Relaxed point defects in Ti4C2ON (R-3m)

Each is one defect in a periodic cell, named by the atoms that it adds and removes. Nearby atoms may have rearranged, and its site needn't be the most stable one. Unless it was free, the lattice is the bulk crystal's, which may come from another functional.

One interstitial He atom (C6HeN3O3Ti12), relaxed in r2SCAN with the lattice free:
25
Lattice="0 2.3486 -10.5182 -4.5966 -5.0047 10.6691 -4.5966 -2.0411 20.8854" pbc="T T T"
N -1.536 1.076 -5.334
Ti -1.687 1.355 -1.758
Ti -2.919 -1.301 -1.607
C -3.049 -2.297 2.764
Ti -3.069 -0.435 3.899
Ti -4.601 -3.138 4.132
N -4.601 -1.28 5.21
Ti -3.066 -2.092 6.44
C -3.097 -0.239 7.617
C -4.601 -2.918 7.802
Ti -4.601 -1.15 8.868
O -2.909 -1.954 10.053
He -4.601 -3.296 10.486
O -4.601 -0.136 10.717
Ti -3.145 -1.133 11.911
Ti -4.601 -3.954 12.251
C -4.601 -1.981 13.078
C -6.153 -4.646 13.282
Ti -6.134 -2.783 14.418
N -7.667 -3.622 15.702
Ti -4.601 -1.783 16.891
Ti -6.137 -4.441 16.958
C -6.106 -2.587 18.135
O -6.293 -4.302 20.571
Ti -6.058 -3.481 22.429
